Relaxed surfaces of Hf2Sc4C4IBr (Pmma)

Miller indices refer to the conventional cell with roughly a = 18.8 Å, b = 3.4 Å, c = 5.9 Å. A slab's termination, or an adsorbate's site, needn't be the most stable one. Unless it was free, the lattice is the bulk crystal's, which may come from another functional.

A (100) slab (4 Br, 16 C, 8 Hf, 4 I and 16 Sc atoms), relaxed in r2SCAN:
48
Lattice="6.8525 0 0 3.4162 5.9402 0 0 0 33.7867" pbc="T T F"
I 6.578 0.157 7.407
Br 1.785 2.924 7.759
Sc 1.674 1.015 9.733
Sc 3.38 3.98 9.732
Sc 5.173 0.97 9.804
Sc 6.916 3.918 9.773
C 3.43 1.976 10.81
C 5.149 4.939 10.78
C 6.856 1.978 10.852
C 8.563 4.945 10.85
Hf 1.729 2.962 12.217
Hf 5.132 2.972 12.189
Hf 3.429 5.928 12.214
Hf 6.842 5.939 12.187
C 1.724 0.985 13.552
C 5.142 0.983 13.563
C 3.427 3.953 13.563
C 6.855 3.958 13.553
Sc 3.425 1.965 14.644
Sc 6.865 1.982 14.626
Sc 5.154 4.949 14.626
Sc 8.551 4.941 14.644
Br 1.721 2.966 16.891
I 5.15 2.969 16.896
I 3.432 5.939 16.891
Br 6.856 5.936 16.896
Sc 3.417 1.971 19.143
Sc 8.56 4.935 19.143
Sc 6.872 1.979 19.16
Sc 5.147 4.952 19.161
C 1.721 0.987 20.233
C 5.145 0.982 20.224
C 3.424 3.953 20.224
C 6.858 3.955 20.235
Hf 6.85 0.002 21.597
Hf 1.708 2.968 21.6
Hf 5.147 2.958 21.572
Hf 6.863 5.932 21.57
C 3.428 1.975 22.936
C 5.137 4.948 22.934
C 6.868 1.969 23.006
C 8.564 4.947 22.977
Sc 1.782 0.948 24.014
Sc 3.455 3.94 23.983
Sc 5.098 1.01 24.054
Sc 6.808 3.985 24.053
Br 6.92 5.894 26.028
I 4.86 3.127 26.379

A (211) slab (8 Br, 32 C, 16 Hf, 8 I and 32 Sc atoms), relaxed in r2SCAN with the first 40 atoms held:
96
Lattice="6.8525 0 0 -3.4162 19.7035 0 0 0 28.7471" pbc="T T F"
Sc 0.004 19.047 11.812
Sc 3.409 19.035 11.796
C -1.719 17.726 12.428
C 1.702 17.718 12.422
Sc -0.024 8.901 12.745
Sc 3.423 8.881 12.751
Hf 1.698 6.27 12.958
Hf 5.124 6.27 12.958
Hf -0.01 16.122 12.958
Hf 3.416 16.122 12.958
Sc 3.42 3.639 13.171
Sc -0.027 3.659 13.164
C -1.722 14.526 13.493
C 1.699 14.518 13.487
Sc -0.024 13.196 14.103
Sc 3.423 13.208 14.12
C -0.019 7.278 14.313
C 3.412 7.268 14.313
I -0.029 0.898 14.369
Br 3.401 0.897 14.371
C 1.697 4.367 14.434
C 5.118 4.376 14.434
Br -1.723 10.747 14.376
I 1.707 10.747 14.378
Sc 1.691 18.14 14.628
Sc -1.714 18.152 14.644
C -0.016 16.822 15.254
C 3.415 16.83 15.26
Sc 1.705 7.986 15.583
Sc 5.11 8.005 15.577
Hf -0.02 5.375 15.79
Hf 3.406 5.375 15.79
Hf -1.728 15.226 15.79
Hf 1.698 15.226 15.79
Sc 1.702 2.744 16.002
Sc 5.107 2.763 15.996
C -0.019 13.622 16.319
C 3.412 13.63 16.325
Sc -1.742 12.301 16.935
Sc 1.705 12.313 16.951
I 3.435 0.943 6.692
Sc -0.028 5.806 7.663
Sc 3.407 5.577 7.755
Br -0.082 3.153 8.207
C 1.67 6.296 8.849
C 5.135 6.277 8.866
Sc -1.66 19.57 8.859
Sc 1.653 19.645 8.941
C 3.414 18.521 9.579
C -0.004 18.483 9.673
Sc 1.707 4.561 10.244
Sc 5.101 4.514 10.261
Hf -0.022 7.111 10.381
Hf 3.413 7.112 10.375
Hf -1.722 16.91 10.37
Hf 1.704 16.91 10.357
C -0.01 15.457 10.763
C 3.415 15.469 10.771
I 3.413 11.661 10.89
Br 5.116 1.72 11.186
I 1.722 1.783 11.165
Sc -1.719 14.047 11.292
Sc 1.695 14.044 11.289
Br -0.025 11.901 11.463
C -0.023 5.242 11.567
C 3.412 5.256 11.6
C 1.696 8.066 11.559
C 5.124 8.065 11.552
C 5.119 6.389 17.147
C -0.018 3.579 17.188
C 3.406 3.58 17.195
C 1.701 6.403 17.18
Br -1.714 19.447 17.284
Sc -0.019 17.301 17.455
Sc 3.42 17.304 17.458
I -0.044 9.862 17.582
Br 3.414 9.925 17.562
I 1.701 19.687 17.857
C -1.728 15.892 17.984
C 1.699 15.879 17.976
Hf 1.7 4.534 18.366
Hf 5.118 4.533 18.372
Hf -0.017 14.438 18.377
Hf 3.41 14.438 18.39
Sc -0.029 7.084 18.504
Sc 3.43 7.131 18.486
C -1.735 12.865 19.074
C 1.7 12.827 19.168
Sc 3.461 11.703 19.806
C 0.007 5.349 19.899
C 3.395 5.368 19.881
Sc -0.078 11.779 19.888
Br 1.76 8.492 20.54
Sc 5.124 6.068 20.992
Sc 1.706 5.838 21.084
I -1.757 10.702 22.055

A (011) slab (8 Br, 32 C, 16 Hf, 8 I and 32 Sc atoms), relaxed in r2SCAN with the first 48 atoms held:
96
Lattice="6.8525 0 0 0 18.7867 0 0 0 29.8607" pbc="T T F"
Sc 1.694 11.838 12.449
Sc 1.694 16.343 12.449
C 1.702 1.36 12.454
C 5.133 1.37 12.457
C 1.702 8.033 12.454
C 5.133 8.024 12.457
Sc 5.142 11.821 12.461
Sc 5.142 16.359 12.461
Hf 3.416 0 13.445
Hf 6.842 0 13.445
I 3.407 4.697 13.44
Br 6.837 4.697 13.442
Hf 3.416 9.393 13.445
Hf 6.842 9.393 13.445
Br 6.847 14.09 13.448
I 3.425 14.09 13.45
Sc 1.691 2.428 14.429
Sc 5.138 2.444 14.441
Sc 5.138 6.949 14.441
Sc 1.691 6.966 14.429
C 1.699 10.763 14.434
C 5.13 10.754 14.437
C 1.699 17.417 14.434
C 5.13 17.426 14.437
C 3.415 1.37 15.427
C 6.837 1.36 15.424
C 3.415 8.024 15.427
C 6.837 8.033 15.424
Sc 3.423 11.821 15.432
Sc 6.828 11.838 15.419
Sc 6.828 16.343 15.419
Sc 3.423 16.359 15.432
Hf 1.698 0 16.415
Hf 5.124 0 16.415
I 1.689 4.697 16.41
Br 5.119 4.697 16.413
Hf 1.698 9.393 16.415
Hf 5.124 9.393 16.415
I 1.707 14.09 16.42
Br 5.129 14.09 16.418
Sc 3.42 2.444 17.412
Sc 6.825 2.428 17.399
Sc 3.42 6.949 17.412
Sc 6.825 6.966 17.399
C 3.412 10.754 17.407
C 6.833 10.763 17.404
C 3.412 17.426 17.407
C 6.833 17.417 17.404
I 0.041 2.977 6.253
Br 3.375 6.485 6.511
Sc 5.2 2.046 8.506
Sc 5.045 7.348 8.499
Sc 1.647 2.167 8.59
Sc 1.774 7.231 8.581
C 3.417 1.277 9.508
C 6.842 8.105 9.516
C 6.848 1.267 9.603
C 3.412 8.145 9.599
I 5.129 4.699 9.887
Br 1.696 4.699 10.026
Hf 1.699 9.4 10.73
Hf 5.135 9.401 10.739
Hf 1.706 18.781 10.731
Hf 5.131 18.78 10.741
Sc 3.418 2.447 11.428
Sc 6.845 6.93 11.442
Sc 6.845 2.472 11.492
Sc 3.416 6.943 11.474
C 3.417 10.714 11.543
C 6.844 10.716 11.537
C 3.417 17.465 11.545
C 6.844 17.466 11.534
C 1.698 1.321 18.317
C 5.123 1.322 18.324
C 1.697 8.072 18.316
C 5.122 8.073 18.326
Sc 1.697 11.84 18.433
Sc 5.122 11.865 18.369
Sc 1.698 16.337 18.387
Sc 5.122 16.323 18.418
Hf 3.415 0.007 19.13
Hf 6.833 0.007 19.121
Hf 3.409 9.387 19.129
Hf 6.836 9.386 19.12
Br 3.414 14.093 19.834
I 6.834 14.093 19.975
C 5.119 10.66 20.257
C 1.704 17.539 20.262
C 5.125 17.499 20.345
C 1.698 10.67 20.353
Sc 3.468 11.559 21.271
Sc 3.342 16.624 21.279
Sc 6.767 11.44 21.355
Sc 0.071 16.742 21.362
Br 1.741 15.88 23.35
I 5.074 12.369 23.609

A (101) slab (4 Br, 16 C, 8 Hf, 4 I and 16 Sc atoms), relaxed in r2SCAN with the first 20 atoms held:
48
Lattice="3.4312 0 0 0 19.7009 0 0 0 28.722" pbc="T T F"
Sc 0 11.385 11.8
C 1.716 12.71 12.428
Sc 0 1.84 12.766
Hf 1.716 4.465 12.961
Hf 0 14.315 12.961
Sc 0 7.089 13.156
C 1.716 15.92 13.494
Sc 0 17.245 14.122
C 0 3.464 14.311
C 1.716 6.365 14.431
I 0 9.839 14.385
Br 1.716 19.685 14.37
Sc 1.716 12.301 14.646
C 0 13.614 15.259
Sc 1.716 2.741 15.566
Hf 0 5.358 15.789
Hf 1.716 15.208 15.789
Sc 1.716 7.974 16.013
C 0 16.802 16.32
Sc 1.716 18.115 16.932
Sc 0 5.023 7.655
I 0 8.053 8.027
C 1.716 4.545 8.85
Sc 1.716 10.61 9.068
C 0 11.81 9.618
Sc 1.716 6.253 10.307
Hf 1.716 13.463 10.35
Hf 0 3.661 10.391
C 0 14.915 10.745
I 0 18.719 11.117
Br 1.716 8.935 11.335
Sc 1.716 16.342 11.271
C 1.716 2.679 11.546
C 0 5.513 11.577
C 1.716 4.333 17.169
C 0 7.149 17.214
I 0 0.875 17.402
Br 1.716 10.997 17.454
Sc 0 13.146 17.458
C 1.716 14.575 17.998
Hf 1.716 6.18 18.374
Hf 0 16.017 18.391
Sc 0 3.612 18.476
C 1.716 17.65 19.16
Sc 0 18.8 19.734
C 0 5.325 19.911
Br 1.716 2.096 20.517
Sc 1.716 4.793 21.091

A (111) slab (8 Br, 32 C, 16 Hf, 8 I and 32 Sc atoms), relaxed in r2SCAN with the first 54 atoms held:
96
Lattice="6.8525 0 0 1.7181 19.0201 0 0 0 29.814" pbc="T T F"
Sc 6.856 6.245 11.774
Sc 3.409 6.263 11.765
C 1.702 0.571 11.872
C 5.133 0.58 11.876
Br 1.713 13.453 11.908
I 5.143 13.453 11.911
C 3.417 10.013 12.362
C 6.848 10.003 12.364
Hf 1.708 18.092 12.639
Hf 5.134 18.092 12.639
C 1.702 7.162 12.914
C 5.133 7.152 12.915
I 3.407 3.712 13.367
Br 6.837 3.712 13.37
C 3.417 16.585 13.402
C 6.848 16.594 13.406
Sc 1.694 10.92 13.504
Sc 5.142 10.902 13.513
Sc 1.691 1.317 13.99
Sc 5.138 1.331 14.005
Hf 3.416 8.351 14.106
Hf 6.842 8.351 14.106
Sc 1.694 15.37 14.207
Sc 5.142 15.384 14.222
Sc 1.691 5.799 14.698
Sc 5.138 5.781 14.708
C 3.415 0.116 14.81
C 6.837 0.107 14.806
I 3.425 12.989 14.844
Br 6.847 12.989 14.842
C 1.699 9.549 15.296
C 5.13 9.539 15.298
Hf 3.416 17.629 15.573
Hf 6.842 17.629 15.573
C 3.415 6.688 15.849
C 6.837 6.698 15.848
I 1.689 3.248 16.301
Br 5.119 3.248 16.303
C 1.699 16.121 16.335
C 5.13 16.13 16.34
Sc 3.423 10.438 16.447
Sc 6.828 10.456 16.437
Sc 3.42 0.867 16.938
Sc 6.825 0.853 16.924
Hf 1.698 7.887 17.039
Hf 5.124 7.887 17.039
Sc 6.828 14.906 17.141
Sc 3.423 14.921 17.155
Sc 3.42 5.317 17.642
Sc 6.825 5.335 17.632
C 3.415 18.672 17.744
C 6.837 18.663 17.739
I 1.707 12.525 17.778
Br 5.129 12.525 17.776
I 6.891 3.085 5.993
Br 3.377 6.537 6.803
Sc 5.201 1.824 8.077
Sc 1.646 1.926 8.174
C 3.416 0.915 8.947
Sc 5.049 7.095 8.897
C 6.848 0.888 9.043
Sc 1.772 6.969 8.958
I 5.134 4.25 9.848
Br 1.7 4.223 9.984
C 6.844 7.677 10.018
Hf 3.423 18.458 9.971
Hf 6.848 18.455 9.981
C 3.412 7.715 10.099
C 1.709 17.069 10.576
C 5.135 17.07 10.586
Sc 3.417 1.79 11.017
Sc 6.845 1.804 11.082
Sc 3.404 15.758 11.338
Sc 6.867 15.76 11.343
Hf 1.699 8.812 11.415
Hf 5.137 8.807 11.426
C 3.417 9.107 18.249
C 6.837 9.087 18.22
Hf 1.7 17.212 18.276
Hf 5.127 17.215 18.284
C 1.696 6.299 18.707
C 5.127 6.298 18.715
C 6.837 15.718 19.167
C 3.418 15.696 19.264
Sc 1.679 10.032 19.414
Sc 5.154 10.059 19.391
Hf 3.415 7.468 19.715
Hf 6.837 7.462 19.721
Sc 5.18 14.657 20.045
Sc 1.646 14.691 20.072
C 1.727 8.546 21.079
C 5.11 8.556 21.064
Br 3.467 11.823 21.094
Sc 6.84 9.448 22.032
Sc 3.422 9.253 22.154
I 6.831 14.106 22.444

A (201) slab (6 Br, 24 C, 12 Hf, 6 I and 24 Sc atoms), relaxed in r2SCAN with the first 48 atoms held:
72
Lattice="3.4312 0 0 0 22.2187 0 0 0 33.4829" pbc="T T F"
C 1.716 8.872 12.057
Sc 0 13.672 12.515
Sc 1.716 19.092 12.63
C 0 20.517 12.888
I 0 5.524 12.986
Hf 1.716 11.084 12.995
I 0 16.644 13.003
Hf 1.716 22.194 12.995
C 0 1.651 13.102
Sc 1.716 3.077 13.36
Sc 0 8.496 13.474
C 1.716 13.296 13.933
C 0 10.46 14.555
Sc 1.716 15.255 15.052
Sc 0 20.648 15.125
C 1.716 22.09 15.395
Hf 0 1.558 15.502
Br 1.716 7.11 15.498
Hf 0 12.668 15.502
Br 1.716 18.226 15.507
C 1.716 3.246 15.609
Sc 0 4.687 15.88
Sc 1.716 10.081 15.952
C 0 14.875 16.45
C 1.716 12.039 17.072
Sc 0 16.839 17.531
Sc 1.716 0.04 17.645
C 0 1.465 17.903
Hf 1.716 3.142 18.01
I 0 8.691 18.001
Hf 1.716 14.251 18.01
I 0 19.811 18.019
C 0 4.818 18.117
Sc 1.716 6.244 18.375
Sc 0 11.663 18.489
C 1.716 16.463 18.948
C 0 13.627 19.57
Sc 0 1.597 20.141
Sc 1.716 18.422 20.068
C 1.716 3.038 20.411
Hf 0 4.725 20.518
Br 1.716 10.277 20.513
Hf 0 15.835 20.518
Br 1.716 21.392 20.523
C 1.716 6.413 20.625
Sc 0 7.854 20.895
Sc 1.716 13.248 20.968
C 0 18.042 21.466
Sc 0 10.408 7.781
C 1.716 10.149 9.041
Sc 1.716 12.146 10.038
Hf 0 9.596 10.72
C 0 11.694 11.445
C 1.716 15.223 22.101
Sc 1.716 3.122 22.722
Hf 1.716 17.343 22.807
C 0 4.651 22.911
Hf 1.716 6.263 22.948
C 0 8.022 23.074
I 0 0.872 23.191
I 0 11.955 23.177
Sc 1.716 9.454 23.3
Sc 0 14.867 23.555
C 0 16.884 24.515
Sc 0 4.796 25.168
C 1.716 6.373 25.253
Hf 0 7.819 25.271
C 1.716 9.611 25.574
Sc 1.716 16.665 25.781
Br 1.716 2.911 25.932
Sc 0 10.859 25.87
Br 1.716 13.896 25.904
